Relaxed structures: amorphous SiO2/HfO2 with an oxide layer of 75% Gd and 25% P

Each slab has the added oxide between SiO2 below and HfO2 above. Learned potentials melted, quenched and relaxed it. DFT then relaxed only its middle, for up to 12 steps.

A slab (Gd6Hf24O110P2Si24), relaxed in r2SCAN:
166
Lattice="10.5 0 0 0 10.5 0 0 0 30" pbc="T T F"
O 2.688 8.373 5.439
O 8.114 7.74 5.536
O 5.634 8.903 5.479
O 8.917 5.226 5.771
O 0.233 7.231 5.76
O 9.83 2.774 5.983
O 2.514 5.866 6.109
Si 4.132 8.754 6.141
O 7.098 3.295 6.187
Si 9.237 6.753 6.199
O 1.936 1.716 6.259
Si 1.753 7.309 6.286
Si 7.04 8.724 6.283
O 4.581 2.198 6.448
O 4.945 4.82 6.429
Si 8.638 3.799 6.484
O 7.721 10.191 6.502
O 3.812 10.216 6.748
Si 0.407 1.832 6.811
O 10.269 0.332 6.855
Si 5.612 3.394 6.853
Si 3.354 1.25 6.96
Si 3.883 5.871 7.004
O 4.424 7.41 7.029
Si 8.854 0.055 7.614
O 9.16 6.843 7.822
O 6.888 8.104 7.804
O 1.863 7.658 7.906
O 8.757 3.938 8.111
O 0.353 2.418 8.349
O 3.043 1.366 8.528
O 8.46 1.379 8.464
O 5.71 3.415 8.457
O 3.432 5.638 8.559
Si 8.254 7.881 8.676
O 9.001 9.326 8.659
Si 9.342 2.672 8.942
Si 2.546 6.866 9.184
O 1.653 9.952 9.823
Si 2.877 0.471 9.916
Si 5.534 4.01 9.95
O 1.24 6.576 10.042
O 6.238 5.515 10.074
O 8.305 7.266 10.171
O 3.509 7.721 10.159
O 4.305 10.182 10.203
O 6.034 8.173 10.252
O 9.342 3.059 10.472
Gd 0.292 8.472 10.531
O 4.026 4.03 10.587
Si 6.809 6.847 10.766
Si 4.599 8.712 10.769
O 6.36 3.042 10.945
O 2.719 1.329 11.301
Si 9.384 3.538 12.019
Si 3.701 4.325 12.17
O 10.102 9.986 12.154
O 0.148 4.481 12.284
O 2.617 5.524 12.267
O 6.883 6.935 12.376
O 0.222 7.146 12.41
O 4.767 8.56 12.404
Si 6.505 3.544 12.506
O 7.996 4.26 12.489
O 9.465 2.124 12.81
O 5.226 4.579 12.775
Si 1.047 5.763 12.774
Si 2.786 1.492 12.915
O 3.098 3.094 13.073
Si 10.22 0.746 13.182
Si 6.044 8.033 13.287
O 6.451 2.325 13.495
O 1.27 1.133 13.552
O 7.113 9.14 13.738
Gd 9.493 8.462 13.844
O 3.655 0.592 13.92
O 1.191 5.757 14.385
O 9.416 0.205 14.495
Gd 7.224 0.763 14.636
O 5.579 7.186 14.605
O 0.978 8.783 14.624
O 3.295 7.492 15.399
Gd 2.265 10.382 15.533
Hf 1.315 7.149 15.823
O 9.629 7.122 15.803
P 4.71 7.283 15.899
O 6.924 1.67 16.483
O 2.149 1.921 16.602
Gd 3.162 3.863 16.626
O 4.829 5.912 16.606
O 7.603 5.95 16.712
O 5.133 8.496 16.711
O 7.816 8.503 16.776
P 8.524 7.15 16.886
O 1.72 5.601 17.137
O 1.564 8.722 17.126
O 5.081 3.513 17.863
Hf 6.253 5.198 18.131
O 5.327 0.263 18.278
Hf 6.586 1.878 18.34
O 9.168 7.069 18.262
Hf 6.444 9.119 18.298
O 2.935 0.031 18.722
O 7.811 0.154 18.708
O 7.59 3.737 18.692
Gd 1.529 1.712 18.788
O 2.614 3.757 18.785
O 6.2 7.134 18.823
O 3.206 7.168 18.868
Hf 1.856 8.871 19.079
Hf 1.715 5.646 19.175
O 9.999 2.113 19.395
O 0.397 10.183 19.488
O 10.456 4.939 19.77
O 0.764 7.353 19.897
O 5.308 5.2 19.971
O 5.351 2.01 20.126
Hf 4.291 0.217 20.178
Hf 9.149 0.277 20.177
Hf 4.11 3.579 20.224
Hf 8.973 3.644 20.191
O 5.512 9.051 20.164
Hf 9.341 7.014 20.271
Hf 4.585 7.186 20.26
O 8.465 8.814 20.631
O 2.857 1.878 20.708
O 8.018 1.902 20.808
O 2.919 5.367 20.781
O 8.123 5.486 20.762
O 3.058 8.928 20.776
O 4.139 0.144 22.365
O 9.388 0.146 22.364
O 9.385 3.646 22.364
O 4.134 3.654 22.362
O 4.14 7.146 22.362
O 9.389 7.149 22.361
O 1.612 0.148 22.559
O 6.862 0.146 22.555
O 1.609 3.647 22.559
O 6.859 3.648 22.558
O 1.615 7.149 22.553
O 6.864 7.149 22.561
Hf 2.725 1.898 22.848
Hf 7.976 1.898 22.848
Hf 2.728 5.398 22.846
Hf 7.976 5.398 22.847
Hf 2.731 8.899 22.848
Hf 7.98 8.898 22.849
Hf 0.143 0.145 23.947
Hf 5.396 0.146 23.946
Hf 0.139 3.646 23.948
Hf 5.388 3.648 23.945
Hf 0.146 7.147 23.943
Hf 5.393 7.147 23.948
O 4.099 1.903 24.317
O 9.348 1.898 24.321
O 4.096 5.401 24.322
O 9.349 5.401 24.318
O 4.104 8.897 24.322
O 9.355 8.899 24.321
O 1.289 1.896 24.375
O 6.539 1.896 24.371
O 1.289 5.398 24.369
O 6.538 5.396 24.372
O 1.296 8.896 24.371
O 6.545 8.899 24.373

A slab (Gd6Hf24O110P2Si24), relaxed in r2SCAN:
166
Lattice="10.5 0 0 0 10.5 0 0 0 30" pbc="T T F"
O 8.064 9.692 5.394
O 6.904 7.275 5.635
O 8.141 2.042 5.835
O 1.685 6.778 5.905
O 9.667 7.594 5.909
O 1.143 9.414 5.899
O 4.306 6.373 6.031
Si 8.178 8.204 6.099
O 1.596 1.596 6.213
O 2.412 4.269 6.273
Si 8.206 0.493 6.388
Si 0.683 7.931 6.433
O 10.346 3.455 6.587
Si 2.838 5.842 6.558
Si 5.647 7.048 6.687
Si 0.858 0.258 6.78
Si 1.409 3.101 6.846
O 9.749 0.4 6.903
Si 8.802 3.103 6.912
O 8.108 4.556 7.087
O 5.395 8.51 7.416
O 6.993 0.261 7.483
O 7.948 8.412 7.719
O 6.148 6.028 7.835
O 0.767 7.976 8.063
O 2.857 6.079 8.152
Si 6.639 9.309 8.152
O 8.52 2.298 8.308
O 1.36 10.481 8.303
O 1.627 2.932 8.433
Si 7.375 5.182 8.404
Si 0.899 9.18 9.154
O 6.852 3.969 9.338
O 8.312 6.047 9.368
Si 8.308 3.082 9.737
O 6.488 9.335 9.713
Si 2.422 2.973 9.839
Si 2.764 6.068 9.784
O 9.89 9.304 9.841
O 3.849 2.176 9.953
O 9.626 3.9 10.111
O 2.779 4.516 10.181
O 1.967 9.015 10.347
O 3.91 7.003 10.405
O 1.408 6.571 10.721
Si 7.828 6.129 10.923
O 6.344 6.637 10.865
O 7.878 2.333 11.146
O 1.54 2.473 11.144
O 5.689 0.708 11.244
Si 9.271 8.774 11.248
Si 4.728 1.989 11.324
Si 6.355 9.752 11.252
O 8.938 7.202 11.371
Si 5.013 7.122 11.633
Si 1.54 8.013 11.561
O 5.584 3.31 11.733
O 7.956 9.623 11.805
O 7.87 4.832 11.989
O 5.375 8.704 11.989
Gd 0.037 4.562 12.056
Si 7.133 3.351 12.194
O 0.145 8.765 12.17
O 3.679 1.813 12.551
Si 2.232 2.518 12.685
O 4.642 6.238 12.866
O 2.395 7.979 12.888
O 2.111 4.076 13.05
O 9.816 2.999 13.383
O 10.427 6.138 13.629
O 1.447 1.509 13.713
O 7.093 2.922 13.811
O 7.937 7.434 13.845
O 6.43 0.503 13.951
O 9.762 0.318 14.169
Gd 2.956 6.07 14.206
Si 10.388 1.806 14.257
Gd 1.169 9.32 14.353
Si 9.304 6.884 14.527
Gd 7.999 9.455 14.542
P 6.61 1.759 14.753
O 9.927 8.306 15.126
O 5.386 2.201 15.544
O 4.649 5.527 15.714
O 2.417 7.908 15.725
O 7.71 1.432 15.831
O 1.908 4.913 15.817
O 8.875 6.026 15.843
O 0.007 2.215 15.89
O 1.836 10.468 16.12
O 4.74 10.038 16.334
O 6.762 8.445 16.439
Gd 6.767 5.814 16.806
Gd 0.057 5.083 17.002
Hf 3.425 4.789 17.096
O 3.165 2.767 17.154
O 8.272 3.952 17.234
P 5.659 9.142 17.205
Hf 1.48 1.484 17.329
Hf 2.753 9.019 17.277
Hf 4.683 1.468 17.378
Hf 8.888 2.172 17.365
O 4.682 8.173 17.884
O 10.403 0.457 18.073
O 3.069 0.492 18.245
O 5.027 5.379 18.244
O 6.184 10.187 18.244
O 0.222 3.054 18.288
O 2.008 5.537 18.305
O 5.822 2.582 18.439
O 1.454 8.606 18.714
O 10.034 6.33 18.778
O 7.245 6.584 19.07
O 8.44 2.032 19.354
O 8.655 9.417 19.76
Hf 0.069 9.819 19.755
Hf 5.248 6.415 19.895
Hf 1.523 6.585 19.927
Hf 6.767 3.013 20.142
O 3.401 6.971 20.079
Hf 10.099 3.043 20.212
Hf 8.812 6.322 20.233
Hf 6.855 9.897 20.25
O 8.46 4.341 20.381
O 0.281 1.165 20.666
O 6.065 1.185 20.719
O 5.683 4.625 20.727
O 0.512 4.796 20.698
O 5.861 8.278 20.682
O 0.112 7.942 20.75
O 1.846 2.918 22.331
O 7.102 2.915 22.339
O 1.851 6.414 22.331
O 7.102 6.408 22.336
O 1.846 9.912 22.33
O 7.096 9.918 22.338
O 4.572 2.914 22.524
O 9.822 2.918 22.535
O 4.574 6.414 22.533
O 9.823 6.418 22.528
O 4.57 9.917 22.533
O 9.816 9.915 22.523
Hf 0.432 1.165 22.811
Hf 5.687 1.167 22.822
Hf 0.437 4.669 22.816
Hf 5.689 4.664 22.819
Hf 0.436 8.168 22.813
Hf 5.684 8.166 22.819
Hf 3.099 2.914 23.915
Hf 8.35 2.916 23.926
Hf 3.098 6.413 23.919
Hf 8.352 6.415 23.921
Hf 3.096 9.914 23.918
Hf 8.35 9.914 23.92
O 1.799 1.165 24.284
O 4.241 1.169 24.343
O 7.052 1.169 24.298
O 9.494 1.16 24.339
O 1.801 4.67 24.294
O 4.243 4.66 24.338
O 7.053 4.664 24.297
O 9.496 4.67 24.344
O 1.803 8.166 24.288
O 4.244 8.164 24.343
O 7.055 8.164 24.289
O 9.497 8.167 24.341

A slab (Gd6Hf24O110P2Si24), relaxed in r2SCAN:
166
Lattice="10.5 0 0 0 10.5 0 0 0 30" pbc="T T F"
O 3.106 8.949 5.48
O 0.48 10.253 5.509
O 5.95 8.423 5.631
O 4.925 0.256 5.96
O 8.492 9.428 6.068
O 8.967 1.576 6.209
Si 4.584 9.181 6.158
Si 1.683 9.349 6.203
O 7.892 6.78 6.306
Si 9.61 0.079 6.387
Si 7.364 8.308 6.475
O 0.907 7.991 6.596
O 6.48 2.259 6.724
O 8.209 4.13 6.899
O 10.202 5.732 7.019
Si 8.014 2.541 7.131
Si 5.309 1.259 7.165
Si 8.597 5.654 7.25
O 3.987 2.076 7.533
O 2.145 10.183 7.515
Si 0.682 6.831 7.675
O 4.511 8.769 7.752
O 10.131 0.107 7.945
O 2.105 6.207 8.046
O 7.072 8.589 8.059
O 5.833 0.377 8.427
Si 1.116 0.447 8.508
O 1.533 2.036 8.493
O 8.243 2.182 8.703
Si 3.064 2.583 8.731
Si 5.747 9.278 8.697
O 3.358 4.165 8.799
O 8.265 6.064 8.8
O 0.012 7.313 9.079
Si 2.675 5.5 9.366
Si 9.259 6.654 9.924
O 3.584 1.982 10.132
O 1.063 10.461 10.076
Si 8.814 2.317 10.188
O 5.439 9.051 10.236
O 3.608 6.446 10.288
O 10.236 3.078 10.351
O 1.602 4.884 10.399
O 9.146 0.82 10.73
O 8.537 7.681 10.937
O 7.732 3.169 11.033
O 9.714 5.522 10.97
Si 0.306 4.357 11.17
Si 0.014 0.17 11.324
Si 4.097 1.717 11.613
Si 4.872 9.367 11.702
O 3.771 0.087 11.845
O 5.66 1.945 11.804
Si 3.478 6.649 11.911
O 10.104 9.302 12.092
O 1.896 6.996 12.257
O 4.236 8.028 12.289
Si 7 2.637 12.39
Si 9.093 8.09 12.407
O 0.671 1.014 12.55
O 6.075 9.857 12.623
O 0.581 4.019 12.732
O 3.247 2.443 12.771
O 3.883 5.432 12.832
O 8.099 1.793 13.166
O 10.017 7.081 13.319
O 6.578 3.861 13.379
O 7.859 8.264 13.402
Si 1.097 7.056 13.631
Gd 10.021 2.366 13.875
Gd 2.524 0.707 13.994
Si 6.711 9.246 13.955
Gd 2.705 4.156 14.108
O 1.607 8.471 14.393
O 4.493 0.755 14.84
O 1.326 5.936 14.776
O 7.392 10.384 14.877
Si 6.71 4.122 14.962
O 5.636 8.568 14.979
O 1.441 2.383 15.198
O 6.483 5.646 15.293
O 8.324 3.85 15.468
O 0.145 10.058 15.54
P 1.355 9.159 15.788
O 5.964 3.045 15.883
O 2.586 10.007 15.988
O 9.205 1.641 16.105
O 8.782 7.904 16.186
O 3.322 3.748 16.313
Hf 8.663 9.849 16.254
Hf 4.956 10.11 16.273
Gd 10.207 6.254 16.421
P 8.897 3.005 16.69
O 10.178 3.879 16.836
Gd 6.016 7.047 16.784
O 1.031 8.156 16.889
O 6.827 9.382 17.224
Hf 1.639 3.171 17.302
O 4.187 8.459 17.27
Hf 4.817 3.081 17.473
O 5.191 0.983 17.82
O 5.33 5.023 17.887
O 8.159 2.922 17.998
O 1.704 4.982 18.116
O 9.102 10.133 18.267
O 2.988 2.257 18.515
O 10.041 6.803 18.481
O 1.878 10.025 18.601
O 0.475 2.216 18.899
O 7.065 7.026 18.892
Hf 0.18 8.8 18.968
Hf 3.564 8.698 19.102
Hf 7.335 9.03 19.106
O 5.458 2.99 19.544
O 4.016 6.827 19.501
O 5.424 9.317 19.551
Hf 1.85 1.069 19.826
Gd 9.07 1.538 19.791
Hf 5.363 5.245 19.824
O 1.71 7.813 19.763
Hf 5.351 1.017 19.892
Hf 1.986 5.826 19.876
Hf 8.84 6.306 20.043
O 9.001 8.299 20.106
O 7.223 0.311 20.314
O 3.594 0.121 20.469
O 7.277 5.052 20.536
O 0.088 5.256 20.537
O 0.166 10.468 20.457
O 3.533 4.704 20.57
O 1.894 1.175 22.142
O 5.395 1.175 22.146
O 8.895 1.176 22.146
O 5.395 6.423 22.149
O 8.899 6.427 22.148
O 1.896 6.427 22.152
O 1.899 3.9 22.341
O 5.397 3.896 22.343
O 8.898 3.9 22.346
O 1.898 9.148 22.344
O 5.398 9.146 22.34
O 8.897 9.148 22.343
Hf 0.148 5.015 22.633
Hf 3.648 5.013 22.631
Hf 7.148 5.012 22.631
Hf 0.146 10.263 22.627
Hf 3.649 10.261 22.626
Hf 7.149 10.263 22.629
Hf 1.898 2.425 23.728
Hf 5.397 2.424 23.732
Hf 8.898 2.424 23.732
Hf 1.897 7.677 23.736
Hf 5.397 7.675 23.733
Hf 8.897 7.676 23.733
O 0.147 1.13 24.099
O 3.647 1.129 24.097
O 7.148 1.129 24.103
O 0.146 6.381 24.107
O 3.649 6.38 24.105
O 7.148 6.38 24.102
O 0.15 3.57 24.156
O 3.647 3.571 24.156
O 7.146 3.57 24.158
O 0.147 8.823 24.156
O 3.648 8.822 24.157
O 7.146 8.821 24.157

A slab (Gd6Hf24O110P2Si24), relaxed in r2SCAN:
166
Lattice="10.5 0 0 0 10.5 0 0 0 30" pbc="T T F"
O 5.563 3.87 5.383
O 8.309 4.967 5.397
O 2.836 3.386 5.617
O 0.028 6.51 5.657
O 0.514 9.245 5.772
O 0.252 3.848 5.88
O 1.137 1.319 6.075
Si 7.028 4.199 6.085
Si 9.777 5.136 6.119
O 6.629 0.207 6.277
O 9.182 0.542 6.296
O 7.637 2.713 6.293
Si 4.324 3.213 6.259
O 4.456 1.588 6.388
Si 1.472 2.885 6.354
O 4.326 9.26 6.436
Si 0.607 7.782 6.487
Si 0.201 0.11 6.608
Si 5.103 0.162 6.829
Si 7.81 1.194 6.793
O 2.194 7.564 6.805
O 6.644 5.121 7.38
Si 3.623 8.075 7.376
O 4.559 6.758 7.589
O 4.365 4.037 7.682
O 9.522 5.233 7.706
O 10.154 7.907 7.81
O 1.792 2.909 7.945
Si 5.218 5.362 8.148
O 0.399 10.289 8.229
O 5.194 0.178 8.437
O 7.838 1.337 8.395
O 3.38 8.829 8.801
Si 10.381 8.952 9.042
Si 9.312 4.755 9.223
O 7.908 3.954 9.398
Si 1.389 3.247 9.467
O 10.323 3.541 9.497
Si 4.567 9.654 9.534
Si 7.621 2.365 9.631
O 5.411 5.295 9.739
O 6.033 2.227 9.89
O 2.144 4.607 9.992
O 9.115 9.369 9.993
O 0.831 8.099 10.05
O 9.616 5.991 10.243
O 5.551 8.561 10.171
O 1.548 2.055 10.583
O 4.178 0.237 10.688
Si 4.959 1.654 10.898
O 8.428 1.926 10.942
O 3.856 2.777 11.097
Si 0.096 7.031 11.057
Si 5.415 5.351 11.361
Si 2.374 5.147 11.521
Si 8.847 9.249 11.621
Si 5.931 8.209 11.733
O 3.874 5.657 11.783
O 6.283 6.627 11.815
Si 2.448 2.413 11.896
O 1.268 6.269 11.85
O 7.309 9.014 11.982
O 9.714 7.935 12.086
O 6.07 4.072 12.159
O 9.249 0.078 12.448
O 5.678 1.423 12.363
Si 8.991 1.692 12.442
O 2.135 3.887 12.524
O 4.779 8.678 12.726
O 2.782 1.465 13.129
O 10.214 2.462 13.069
Si 6.2 2.798 13.176
O 7.762 2.374 13.458
Gd 4.416 10.466 13.802
O 5.223 2.862 14.438
O 1.143 4.186 14.904
O 6.339 10.098 14.888
Gd 9.508 3.335 15.048
Gd 3.144 2.961 15.085
O 8.612 5.223 15.377
O 8.841 10.409 15.475
O 3.071 0.515 15.577
O 1.056 6.644 15.641
P 7.447 9.845 15.858
P 1.468 5.228 16
O 2.926 4.986 16.319
Gd 9.417 6.827 16.289
O 7.604 8.34 16.258
O 0.446 1.904 16.644
O 8.323 2.524 16.851
O 0.416 4.827 17.131
O 7.219 0.039 17.229
Hf 2.036 0.785 17.155
Hf 9.306 0.841 17.3
O 3.225 2.471 17.418
O 0.446 9.909 17.481
Gd 7.389 3.472 18.605
O 9.284 7.508 18.578
Gd 7.122 8.589 18.642
O 5.236 7.264 18.8
O 5.353 4.433 18.921
O 9.002 4.899 18.903
O 2.57 10.289 18.877
Hf 0.268 3.861 18.968
O 1.983 7.739 19.049
O 5.329 9.914 19.019
O 8.956 10.085 19.022
Hf 3.555 3.552 19.109
O 2.069 4.922 19.053
O 9.512 2.182 19.213
Hf 0.209 8.784 19.187
Hf 3.82 8.559 19.397
O 1.605 2.401 19.559
O 7.071 1.842 20.066
O 4.024 1.938 20.289
Hf 5.517 5.927 20.416
O 7.239 7.184 20.421
Hf 5.558 0.632 20.526
Hf 2.24 0.832 20.536
Hf 8.797 0.815 20.534
Hf 8.93 6.153 20.483
Hf 1.968 6.234 20.563
O 0.166 7.317 20.759
O 0.352 10.256 20.801
O 0.237 4.705 20.883
O 3.775 7.208 20.863
O 3.739 4.689 20.978
O 7.257 4.737 20.963
O 3.762 9.924 21.044
O 7.265 9.995 21.019
O 2.008 0.645 22.605
O 5.513 0.642 22.604
O 9.011 0.646 22.605
O 2.017 5.895 22.619
O 5.515 5.894 22.619
O 9.018 5.9 22.625
O 2.012 3.368 22.81
O 5.515 3.368 22.807
O 9.014 3.372 22.813
O 2.016 8.615 22.802
O 5.514 8.613 22.803
O 9.015 8.618 22.811
Hf 0.265 4.486 23.106
Hf 3.764 4.483 23.099
Hf 7.264 4.486 23.104
Hf 0.266 9.734 23.087
Hf 3.765 9.732 23.085
Hf 7.263 9.731 23.089
Hf 2.011 1.893 24.193
Hf 5.512 1.893 24.192
Hf 9.011 1.893 24.194
Hf 2.018 7.149 24.2
Hf 5.515 7.147 24.201
Hf 9.017 7.15 24.207
O 0.26 0.599 24.562
O 3.763 0.6 24.556
O 7.261 0.599 24.561
O 0.262 3.04 24.628
O 3.762 3.041 24.622
O 7.261 3.041 24.626
O 0.272 5.853 24.582
O 3.768 5.852 24.573
O 7.265 5.852 24.579
O 0.269 8.296 24.621
O 3.766 8.297 24.621
O 7.263 8.295 24.622

A slab (Gd6Hf24O110P2Si24), relaxed in r2SCAN:
166
Lattice="10.5 0 0 0 10.5 0 0 0 29" pbc="T T F"
O 8.124 0.929 5.062
O 7.974 6.078 5.206
O 0.269 1.223 5.334
O 9.106 3.44 5.263
O 7.489 8.835 5.279
O 5.513 0.102 5.375
Si 9.298 1.867 5.7
Si 7.098 10.354 5.724
O 2.879 0.58 5.875
O 4.642 2.486 5.967
Si 8.251 4.642 5.985
O 5.643 7.14 6
Si 7.268 7.373 5.96
O 1.047 9.253 6.139
O 6.774 4.021 6.185
O 4.247 4.987 6.222
Si 1.318 0.357 6.255
Si 4.408 0.924 6.259
O 2.831 7.26 6.318
Si 4.265 6.544 6.642
Si 5.257 3.793 6.654
Si 1.547 7.996 7.045
O 7.22 0.104 7.336
O 9.171 1.807 7.321
O 0.276 7.023 7.328
O 9.016 5.047 7.374
O 8.074 7.434 7.393
O 4.71 0.629 7.849
O 1.049 0.831 7.792
Si 9.333 6.546 7.948
O 5.75 8.758 8.152
O 5.366 3.629 8.266
O 4.401 6.579 8.264
Si 6.03 10.327 8.39
Si 10.263 1.562 8.473
O 2.059 8.61 8.453
O 2.837 3.448 8.826
O 0.267 2.948 9.182
Si 5.197 7.635 9.173
Si 4.372 3.543 9.507
O 9.182 6.718 9.554
O 9.674 0.653 9.675
O 6.458 6.942 9.831
O 6.188 0.075 9.965
Si 1.668 3.206 9.96
Si 2.51 8.503 9.991
O 4.111 8.268 10.193
O 4.842 2.255 10.386
O 7.602 2.083 10.512
Si 7.827 6.432 10.476
O 4.432 4.75 10.571
O 1.731 7.232 10.614
O 2.121 9.877 10.704
Si 6.141 1.45 10.844
O 1.381 4.577 10.845
O 7.868 4.875 10.783
Si 8.902 1.191 10.985
O 2.001 1.999 10.998
Si 1.768 6.007 11.652
Si 2.074 0.559 11.809
O 9.744 2.183 11.936
Gd 9.625 4.394 11.925
O 7.896 7.195 11.934
O 8.345 10.45 11.879
Si 4.465 4.969 12.206
O 3.196 5.994 12.398
O 6.143 1.2 12.479
O 5.848 5.66 12.636
O 0.554 6.12 12.69
O 0.826 0.256 12.806
O 3.345 0.401 12.812
O 4.208 3.655 13.047
Si 7.399 0.348 13.142
Si 7.249 6.284 13.135
O 8.409 5.325 13.694
O 6.716 9.543 13.776
O 10.472 3.728 13.906
Hf 10.434 1.791 13.998
O 4.529 8.385 14.123
O 8.328 1.142 14.198
Gd 3.994 1.977 14.29
Gd 2.442 9.188 14.31
O 6.771 7.207 14.405
P 5.941 8.483 14.589
O 1.781 1.85 14.733
Gd 10.442 5.748 14.824
O 9.664 7.882 14.945
O 1.841 7.201 15.518
O 0.529 9.946 15.46
O 5.774 1.478 15.722
O 3.158 0.031 15.88
P 9.932 8.96 15.95
O 6.048 8.849 16.041
O 10.127 1.89 16.062
O 8.672 9.668 16.396
Gd 8.023 1.262 16.482
Hf 1.512 1.187 16.63
O 3.236 2.494 16.772
Hf 4.639 0.838 17.202
O 0.316 5.35 17.268
O 0.037 8.318 17.253
Hf 1.674 6.848 17.417
O 6.587 6.512 17.734
O 4.446 9.424 17.921
O 6.721 0.093 18.001
O 3.124 5.491 18.008
Hf 6.268 8.492 18.028
O 0.03 0.239 18.167
O 2.785 0.863 18.497
O 5.235 2.163 18.789
Gd 3.181 3.267 18.843
O 8.357 2.122 18.946
O 2.664 7.918 18.924
O 0.727 2.976 18.998
O 8.062 7.994 19.22
Hf 9.98 8.833 19.23
Hf 0.031 5.023 19.273
O 0.284 7.008 19.257
Hf 3.286 9.76 19.545
Hf 10.109 1.425 19.626
Hf 6.956 6.156 19.596
Hf 6.699 1.157 19.67
Hf 3.678 6.367 19.723
O 5.315 7.577 19.665
O 8.632 5.017 20.016
O 5.162 4.979 20.091
O 1.868 4.991 20.177
O 1.315 9.881 20.2
O 5.159 10.315 20.235
O 8.763 10.331 20.176
O 3.368 1.011 21.775
O 6.868 1.012 21.777
O 10.368 1.004 21.778
O 3.369 6.263 21.78
O 6.867 6.264 21.782
O 10.372 6.254 21.782
O 3.369 3.736 21.976
O 6.872 3.738 21.97
O 10.37 3.728 21.973
O 3.369 8.985 21.977
O 6.868 8.985 21.976
O 10.369 8.978 21.963
Hf 1.619 4.85 22.265
Hf 5.12 4.854 22.261
Hf 8.622 4.852 22.264
Hf 1.617 10.098 22.256
Hf 5.118 10.102 22.262
Hf 8.619 10.101 22.258
Hf 3.368 2.263 23.361
Hf 6.869 2.268 23.359
Hf 10.368 2.261 23.363
Hf 3.368 7.514 23.366
Hf 6.868 7.517 23.367
Hf 10.369 7.516 23.362
O 1.617 0.969 23.729
O 5.116 0.973 23.732
O 8.617 0.971 23.73
O 1.621 6.221 23.736
O 5.117 6.223 23.735
O 8.619 6.223 23.735
O 1.617 3.41 23.793
O 5.121 3.414 23.785
O 8.619 3.413 23.79
O 1.613 8.663 23.788
O 5.119 8.665 23.794
O 8.622 8.665 23.786
